Relaxed structures: amorphous Zn60Ge20W20 oxide

A learned potential made each cell by melting and quenching, and DFT then relaxed it at 0 K.

A cell of the glass, with its volume free (Ge8O64W8Zn24), relaxed in r2SCAN+rVV10:
104
Lattice="11.2853 0 0 0 11.2853 0 0 0 11.2853" pbc="T T T"
O 6.649 0.136 0.042
Zn 0.092 9.549 0.079
Zn 10.923 6.689 0.19
Zn 0.982 1.101 0.517
O 3.804 10.346 0.454
Ge 10.539 3.672 0.576
O 4.676 3.889 0.621
O 1.056 7.916 0.733
O 9.734 10.426 0.685
W 5.792 10.03 0.757
O 2.909 6.198 0.997
O 8.863 3.443 1.181
O 9.672 7.033 1.64
O 5.467 6.646 1.713
O 2.36 1.617 1.768
O 0.434 4.01 1.779
O 6.997 9.135 1.753
Zn 3.675 2.999 2.008
O 8.125 0.837 2.187
O 11.044 1.031 2.183
O 1.213 10 2.301
Zn 3.077 11.102 2.273
Ge 9.669 11.236 2.254
O 4.983 10.573 2.442
Ge 8.314 2.538 2.549
W 3.898 6.312 2.477
Ge 1.331 8.259 2.499
Zn 0.826 2.585 2.945
O 3.591 4.673 3.117
O 2.963 7.864 3.115
Zn 6.476 7.868 3.141
O 6.898 3.305 3.268
O 7.79 6.434 3.432
W 9.621 6.591 3.372
O 0.309 7.177 3.417
O 4.341 2.035 3.598
O 9.903 10.463 3.804
O 9.419 2.484 3.943
O 9.969 4.908 3.878
Zn 0.631 11.077 3.97
Zn 5.68 10.754 4.155
O 5.127 6.683 4.25
O 2.828 10.942 4.331
Ge 5.813 2.429 4.455
Zn 6.497 5.305 4.544
O 1.124 1.767 4.651
O 6.866 9.171 4.707
O 9.605 7.705 4.842
Zn 3.074 1.508 4.982
O 1.014 9.357 5.023
Zn 8.801 9.47 5.014
O 6.43 0.947 5.076
W 9.209 3.669 5.392
O 5.581 3.815 5.503
O 4.644 9.759 5.636
O 8.06 4.961 5.75
Zn 0.133 7.767 5.672
W 2.724 9.641 5.774
Zn 4.426 6.849 6
O 10.676 3.92 6.29
O 2.854 7.931 6.332
O 8.468 2.298 6.418
Zn 0.652 2.433 6.369
O 0.818 6.145 6.443
Ge 6.266 9.181 6.466
O 3.604 1.829 6.814
O 8.171 9.201 6.881
O 3.645 5.36 6.99
Zn 4.639 3.499 7.188
O 2.342 10.549 7.207
O 5.653 7.733 7.294
O 10.705 8.601 7.363
W 1.93 5.439 7.627
O 6.081 10.508 7.677
Zn 4.952 0.735 7.809
O 0.337 1.277 7.828
O 1.531 3.728 7.764
Zn 7.951 10.801 7.961
Zn 2.183 1.1 8.121
O 6.174 2.318 8.095
Ge 7.877 2.394 8.125
O 8.729 6.706 8.576
W 9.521 8.292 8.64
O 9.064 3.512 8.738
O 8.619 0.975 8.964
Zn 10.532 2.172 9.031
O 4.255 3.808 9.119
Zn 4.958 8.108 9.073
O 1.724 6.182 9.233
O 3.598 0.48 9.289
O 3.09 8.771 9.538
O 8.55 9.616 9.462
Zn 8.677 5.124 9.693
O 6.837 4.718 10.103
O 4.505 6.406 10.096
O 10.625 8.101 10.067
Ge 2.969 10.398 10.184
W 5.084 4.719 10.38
O 5.726 8.932 10.625
O 1.294 10.859 10.599
Zn 2.597 7.231 10.66
Zn 8.451 11.148 10.708
O 10.294 5.055 10.787
O 10.996 2.275 10.878

A cell of the glass, with its volume free (Ge8O64W8Zn24), relaxed in r2SCAN+rVV10:
104
Lattice="10.9215 0 0 0 10.9215 0 0 0 10.9215" pbc="T T T"
O 1.867 5.439 0.091
O 1.525 2.598 0.413
O 6.254 2.686 0.481
O 7.583 6.449 0.634
O 2.306 8.012 0.823
O 9.627 3.066 0.939
Zn 0.178 8.957 1.059
O 9.778 10.486 1.057
W 5.83 1.281 1.483
O 3.712 1.741 1.461
W 2.66 6.393 1.519
Zn 3.004 10.784 1.487
Zn 5.091 8.602 1.643
O 7.413 0.558 1.806
O 4.381 6.818 1.931
W 2.318 2.84 2.051
O 3.133 4.415 2.129
O 9.759 7.798 2.1
W 8.034 7.347 2.18
O 6.974 8.754 2.152
O 1.452 9.972 2.23
O 4.71 10.399 2.345
O 7.682 4.048 2.438
W 9.348 3.489 2.7
O 0.585 3.073 2.814
Zn 9.223 0.083 2.918
O 1.561 6.449 2.882
O 5.665 2.123 3.134
O 7.565 6.428 3.607
O 9.016 2.007 3.702
Zn 6.246 3.958 3.74
O 9.942 4.903 3.654
O 2.64 2.045 3.766
Ge 1.162 10.078 3.948
O 0.046 0.47 4.164
Zn 0.297 6.454 4.34
Zn 4.528 10.212 4.261
O 8.778 9.709 4.352
O 0.423 8.612 4.534
Zn 4.346 2.143 4.605
Zn 0.837 2.113 4.682
O 2.659 10.375 4.834
O 4.697 4.024 5.062
O 5.645 8.975 5.117
O 7.445 3.797 5.29
Zn 8.459 5.507 5.315
O 9.695 6.989 5.398
Zn 7.209 9.961 5.425
Ge 9.744 8.729 5.515
Zn 8.4 2.22 5.612
O 1.748 6.014 5.634
O 5.112 0.778 5.659
Zn 2.918 4.369 5.66
O 1.418 3.221 6.142
O 7.57 0.696 6.587
Zn 5.992 4.277 6.618
O 3.228 8.228 6.612
O 9.933 4.7 6.715
O 7.029 5.942 6.703
O 8.153 8.673 6.728
Zn 2.558 10.222 6.693
O 9.989 2.045 6.775
Zn 5.14 8.582 6.849
O 10.494 9.767 6.798
Ge 5.855 1.034 7.237
W 2.387 6.736 7.228
O 3.695 5.433 7.296
W 0.03 3.544 7.509
Ge 7.546 7.303 7.635
Zn 9.267 0.439 7.651
O 0.647 7.456 7.71
O 3.579 0.729 7.754
O 5.882 2.678 7.877
O 5.759 10.385 8.143
O 1.312 4.883 8.326
O 6.013 7.841 8.382
Ge 0.175 9.123 8.435
O 1.746 9.965 8.373
O 1.122 1.847 8.525
O 8.708 6.991 8.912
O 2.894 7.166 9.047
O 9.907 10.304 9.139
W 2.624 1.235 9.199
O 10.179 3.406 9.167
Zn 2.976 4.627 9.414
O 3.575 2.683 9.596
O 7.601 4.402 9.63
Zn 4.875 6.874 9.647
O 8.131 1.075 9.7
Zn 5.708 3.574 9.727
Zn 0.609 6.461 9.664
Ge 5.93 9.861 9.849
Zn 2.604 8.901 9.974
O 4.679 5.115 10.099
O 0.392 8.37 10.094
Zn 8.507 2.815 10.221
Ge 8.505 5.775 10.167
O 7.545 9.378 10.346
O 4.772 8.68 10.532
Ge 8.808 10.615 10.531
O 2.579 10.868 10.534
O 5.373 0.319 10.781
Zn 0.224 3.918 10.85
O 10.132 5.618 10.765

A cell of the glass, with its volume free (Ge8O64W8Zn24), relaxed in r2SCAN+rVV10:
104
Lattice="11.2091 0 0 0 11.2091 0 0 0 11.2091" pbc="T T T"
Zn 5.853 2.775 0.15
O 10.601 5.705 0.071
Zn 11.062 10.056 0.54
O 3.892 3.467 0.613
W 7.063 8.359 0.576
Zn 3.452 0.78 0.701
O 9.753 2.037 0.745
Zn 11.021 3.808 0.996
O 3.289 10.063 0.979
O 8.225 7.183 1.189
O 5.181 1.254 1.424
O 6.327 9.853 1.412
O 10.633 8.515 1.521
O 6.954 3.482 1.55
O 1.441 4.741 1.691
Zn 9.829 6.218 1.81
O 2.166 2.01 1.901
W 3.099 4.23 2.01
Ge 6.304 0.252 2.243
Zn 8.526 2.614 2.167
O 4.066 5.693 2.165
O 0.469 11.025 2.182
O 9.786 4.263 2.383
Zn 3.028 9.148 2.627
O 7.906 0.76 2.796
Zn 6.933 4.757 2.844
W 1.283 1.066 3.143
O 4.612 8.239 3.202
Ge 11.08 8.449 3.192
O 6.794 6.498 3.44
O 2.846 10.987 3.368
O 1.595 8.237 3.52
O 7.669 9.04 3.511
O 11.132 2.107 3.62
O 10.254 6.904 3.607
O 5.506 10.796 3.748
O 3.168 3.663 3.792
Zn 4.902 6.35 3.85
Ge 5.955 9.053 3.906
Zn 8.761 10.617 3.953
Zn 8.396 7.21 4.108
Zn 10.296 3.848 4.221
O 10.441 9.69 4.31
O 8.288 4.059 4.507
Ge 3.807 0.45 4.686
O 4.909 1.787 4.73
O 5.741 4.4 4.683
O 2.129 1.361 4.959
Ge 4.378 3.423 5.088
Zn 2.2 7.366 5.156
O 3.65 6.228 5.289
O 5.969 8.511 5.596
O 0.164 3.998 5.825
O 8.813 7.728 5.99
O 3.953 10.538 5.973
O 8.005 10.453 5.981
W 7.408 4.306 6.107
Zn 10.541 8.736 6.081
Zn 1.709 2.839 6.163
O 9.642 1.597 6.297
O 0.711 7.467 6.312
Ge 7.493 8.765 6.45
O 3.579 3.491 6.643
Zn 0.215 5.722 6.553
O 6.658 5.9 6.643
O 6.573 2.882 6.793
Zn 4.728 6.675 6.768
Ge 9.108 0.184 7.077
O 8.869 4.428 7.091
O 3.727 8.268 7.357
O 10.32 10.153 7.398
Zn 10.273 3.051 7.455
W 3.802 9.992 7.789
O 1.03 2.313 7.98
O 2.137 10.522 7.974
O 6.991 8.505 8.089
O 5.388 11.052 8.145
Zn 6.341 1.582 8.303
Zn 4.596 4 8.404
O 8.083 0.437 8.515
O 11.105 5.223 8.453
O 5.005 5.937 8.629
Zn 6.844 6.586 8.604
Zn 0.287 9.9 8.842
Zn 6.854 10.163 9.128
O 9.461 2.599 9.233
O 2.814 4.202 9.275
O 10.742 7.948 9.311
O 8.488 6.162 9.398
W 1.909 2.7 9.532
O 5.685 2.896 9.47
W 10.246 6.291 9.611
O 4.073 9.538 9.644
O 2.933 1.352 10.109
Zn 4.087 6.663 10.059
O 10.148 11.047 10.302
W 9.102 1.322 10.422
O 1.261 9.866 10.449
O 7.899 9.222 10.498
O 0.678 3.002 10.733
Ge 2.797 9.129 10.797
O 7.401 1.065 10.909
O 2.723 7.411 11.001
O 5.813 7.424 10.96

A cell of the glass, with its volume free (Ge8O64W8Zn24), relaxed in r2SCAN+rVV10:
104
Lattice="10.9336 0 0 0 10.9336 0 0 0 10.9336" pbc="T T T"
O 5.955 5.859 0.093
O 8.922 6.232 0.1
Zn 4.316 8.521 0.169
O 4.387 10.541 0.283
O 7.429 0.286 0.614
O 3.119 2.088 0.607
O 10.203 8.952 0.602
O 8.004 3.774 0.796
O 10.795 4.187 1.043
O 3.017 4.795 1.023
Zn 2.082 0.13 1.142
O 2.036 8.928 1.214
Ge 5.913 10.664 1.191
W 9.253 4.942 1.395
Zn 1.378 5.657 1.501
W 9.487 0.529 1.597
O 5.367 3.47 1.602
Zn 4.78 5.427 1.703
O 7.47 7.467 1.69
O 4.518 7.527 1.805
O 0.285 0.441 1.962
Ge 4.095 2.268 2.145
Zn 9.243 8.129 2.202
O 10.433 6.491 2.312
O 5.487 1.087 2.401
Zn 6.987 2.671 2.48
O 8.781 1.85 2.621
O 5.942 9.574 2.582
O 8.853 9.988 2.61
O 2.914 0.909 2.837
Ge 6.06 7.709 2.82
Zn 2.94 8.184 2.79
O 8.741 4.684 3.189
O 1.822 6.628 3.185
O 5.763 6.016 3.344
O 0.514 2.746 3.588
O 3.529 3.096 3.658
Zn 4.664 10.748 3.885
Zn 7.709 10.108 4.121
W 0.238 6.797 4.168
O 9.403 7.473 4.249
O 3.651 9.155 4.215
W 1.922 1.951 4.33
Zn 7.046 5.018 4.336
O 6.988 8.197 4.303
O 6.516 3.151 4.399
Zn 10.017 3.72 4.383
O 1.289 0.402 4.958
O 0.203 5.301 5.056
O 6.451 0.134 5.152
O 0.867 8.144 5.216
Zn 4.697 3.021 5.282
Zn 2.234 9.734 5.284
O 4.036 0.943 5.51
Zn 7.587 2.126 5.597
O 8.932 9.663 5.675
O 2.067 2.94 5.787
W 8.095 7.731 5.834
O 7.343 6.051 5.966
O 9.056 3.842 6.054
O 9.16 1.463 6.424
Ge 5.371 0.394 6.554
O 9.564 7.367 6.907
O 6.98 8.494 6.949
O 6.221 1.894 7.043
Ge 9.237 10.765 7.038
O 4.336 3.664 7.07
Zn 0.251 8.532 7.101
O 2.5 8.965 7.088
O 10.909 10.413 7.448
O 4.835 7.035 7.581
Zn 2.516 3.043 7.699
W 9.768 3.294 7.682
O 0.356 2.398 7.765
Zn 6.459 6.013 7.847
O 2.078 6.22 7.804
W 3.203 7.574 7.986
O 5.137 10.324 7.969
Ge 5.521 3.094 8.295
O 8.18 10.555 8.431
Zn 1.234 0.501 8.465
O 2.917 1.329 8.538
O 6.789 4.3 8.527
O 10.218 4.935 8.46
Zn 6.73 9.262 8.725
Zn 9.463 6.752 8.824
O 8.708 2.593 8.87
O 0.116 8.05 9.024
O 7.603 7.151 9.088
Zn 0.982 5.507 9.342
Zn 4.371 0.588 9.479
O 1.803 3.804 9.472
O 5.943 1.867 9.625
Zn 7.83 1.07 9.738
O 4.509 3.944 9.692
O 3.104 8.069 9.704
O 1.326 10.303 10.128
Ge 3.079 3.636 10.626
Zn 6.351 3.973 10.626
O 6.247 8.72 10.571
W 0.799 8.627 10.703
O 9.633 0.969 10.823
Ge 7.133 7.119 10.834
O 1.076 6.722 10.858

A cell of the glass, with its volume free (Ge8O64W8Zn24), relaxed in r2SCAN+rVV10:
104
Lattice="10.9917 0 0 0 10.9917 0 0 0 10.9917" pbc="T T T"
Zn 2.609 3.283 0.032
O 0.225 10.786 0.155
O 10.098 8.072 0.408
O 8.924 5.24 0.546
O 6.26 8.711 0.494
O 3.006 9.798 0.657
O 9.421 2.236 1.043
O 0.748 5.502 0.974
Zn 10.375 4.055 1.214
O 3.461 4.659 1.218
O 5.956 6.39 1.2
Zn 0.181 1.329 1.311
O 2.004 2.092 1.515
O 6.336 3.751 1.739
O 2.954 7.29 1.655
O 6.529 0.212 1.775
Ge 5.09 4.994 1.815
Ge 2.185 5.764 1.913
O 9.244 10.011 1.872
Zn 7.9 4.979 2.136
Zn 5.953 1.932 2.157
Zn 5.899 8.113 2.296
W 2.728 9.111 2.256
Zn 10.085 8.328 2.43
O 1.051 8.663 2.721
Ge 7.811 10.483 2.77
Ge 2.791 1.625 2.998
Zn 9.121 2.206 3.064
O 9.47 4.076 3.059
O 2.478 10.838 3.084
O 4.373 2.33 3.165
O 4.279 8.824 3.248
O 10.881 1.231 3.252
O 1.878 5.212 3.5
O 4.718 5.463 3.467
O 7.199 8.991 3.474
O 7.498 6.015 3.755
O 8.061 0.837 3.919
O 9.89 7.294 4.022
O 2.047 1.952 4.544
Zn 9.534 5.396 4.467
Ge 6.028 5.603 4.65
O 10.823 9.979 4.72
W 0.623 0.596 4.827
Zn 8.049 7.851 4.8
Zn 0.5 8.142 4.903
O 2.38 7.304 4.999
O 5.732 1.178 5.236
Zn 4.656 2.855 5.169
Zn 4.142 8.218 5.169
W 2.062 5.459 5.43
O 6.158 4.123 5.527
O 0.372 4.855 5.502
O 5.712 7.118 5.466
O 3.306 4.219 5.612
O 1.985 10.68 5.859
W 7.294 0.769 6.016
O 10.684 1.454 6.041
O 8.151 10.152 6.018
O 8.242 2.235 6.327
O 8.947 4.801 6.326
Zn 10.195 3.336 6.4
O 4.595 9.639 6.418
O 8.146 7.471 6.703
O 10.873 7.908 6.752
Ge 3.27 10.659 7.003
Zn 7.386 3.878 7.174
O 2.112 6.029 7.215
Zn 9.753 6.336 7.198
Zn 9.26 9.044 7.169
Zn 6.377 7.013 7.404
O 3.968 1.198 7.537
O 6.615 0.546 7.713
O 0.617 3.296 7.75
O 4.626 6.164 7.778
O 5.791 3.176 8.105
Zn 1.056 8.502 8.1
Zn 5.685 9.784 8.057
O 2.605 9.603 8.272
W 3.181 6.187 8.851
O 6.408 8.294 8.867
O 10.257 9.349 8.921
W 5.21 1.76 8.998
O 9.86 1.34 9.075
W 0.439 2.165 9.098
O 8.408 3.717 9.062
O 9.79 6.186 9.139
O 1.766 0.996 9.182
O 2.892 4.594 9.5
O 1.687 7.235 9.461
O 4.875 10.783 9.574
O 6.858 5.962 9.655
Ge 8.46 5.267 9.853
Zn 2.936 10.565 9.929
O 6.601 1.612 10.22
O 4.03 2.308 10.2
O 4.222 7.039 10.178
Zn 8.449 2.125 10.318
Ge 5.964 7.369 10.375
O 8.277 10.497 10.428
Zn 0.146 6.605 10.473
O 0.585 3.163 10.602
W 9.854 9.744 10.653
Zn 6.342 10.559 10.893

A cell of the glass, with its volume free (Ge8O64W8Zn24), relaxed in r2SCAN+rVV10:
104
Lattice="10.98 0 0 0 10.98 0 0 0 10.98" pbc="T T T"
Zn 5.998 2.376 0.291
Zn 9.81 2.113 0.467
O 2.48 4.797 0.458
W 4.198 5.426 0.548
O 0.702 9.648 0.481
O 7.821 1.692 0.59
O 1.865 1.381 0.712
O 5.486 7.089 0.75
O 4.641 1.084 0.872
O 0.02 3.513 0.921
Zn 1.185 6.351 0.86
O 8.687 9.375 0.956
Zn 9.048 7.452 1.101
O 4.009 9.323 1.373
Zn 2.115 8.885 1.668
O 2.704 6.973 1.936
O 10.635 6.656 1.973
Zn 10.315 10.1 1.984
Ge 4.604 10.849 2.076
O 9.555 0.978 2.192
Zn 1.579 2.624 2.224
O 7.87 6.284 2.179
O 4.785 5.354 2.286
O 6.357 2.838 2.367
Zn 10.45 4.742 2.413
Zn 4.616 7.674 2.47
Zn 7.517 9.403 2.545
O 3.566 3.003 2.554
W 8.081 2.098 2.654
O 6.209 10.795 2.82
O 8.968 3.601 2.933
O 1.082 9.724 3.099
O 1.088 4.228 3.403
O 9.276 9.096 3.416
O 3.628 0.11 3.544
Zn 2.35 5.737 3.537
O 6.502 7.969 3.52
W 4.804 3.669 3.632
O 1.128 1.487 3.932
W 7.429 6.274 3.915
Zn 10.592 7.686 4.06
Ge 1.943 10.934 4.056
O 6.564 4.726 4.169
O 7.85 1.394 4.253
O 4.108 8.107 4.254
O 3.754 4.761 4.61
O 9.04 6.329 4.646
O 5.084 2.317 4.747
O 1.309 6.891 4.741
Zn 6.076 0.677 4.806
Zn 9.314 10.178 4.901
Zn 1.012 3.145 5.003
Ge 5.551 8.366 5.243
Zn 2.604 8.171 5.464
O 6.408 9.882 5.612
O 2.085 10.122 5.646
O 6.494 6.931 5.717
O 10.541 8.922 5.721
O 10.715 4.313 6.187
Zn 0.893 5.976 6.346
O 8.788 0.13 6.38
O 2.083 2.812 6.545
O 4.314 8.508 6.689
Ge 0.656 9.633 6.848
O 6.54 1.163 6.887
O 0.387 0.371 7.154
O 3.891 0.548 7.31
O 4.68 3.459 7.376
O 1.677 8.258 7.408
O 8.058 8.657 7.427
W 7.504 10.354 7.43
O 2.464 5.525 7.515
Zn 7.333 6.842 7.475
Ge 2.977 3.858 7.637
O 10.397 6.55 7.592
Zn 2.001 1.233 7.694
W 9.68 4.251 7.706
O 8.133 5.153 7.747
Ge 5.222 1.826 7.78
O 9.171 2.575 7.806
Ge 4.226 9.852 7.823
Zn 9.901 0.848 8.287
O 5.875 9.981 8.352
O 10.597 9.314 8.585
Zn 2.687 7.137 8.667
O 8.195 0.017 8.991
W 10.577 7.582 9.046
O 6.313 7.364 9.093
O 2.517 3.008 9.159
O 10.709 4.417 9.159
O 3.77 8.934 9.304
O 2.265 0.158 9.361
O 5.289 1.688 9.491
O 1.067 7.061 9.987
O 10.577 0.982 10.108
O 3.897 6.623 10.081
O 9.218 7.224 10.1
W 5.321 8.222 10.243
Zn 3.483 1.483 10.347
Zn 1.142 3.629 10.358
Ge 1.074 0.181 10.653
O 5.168 4.156 10.823
O 6.236 9.583 10.897
Zn 7.857 10.76 10.885
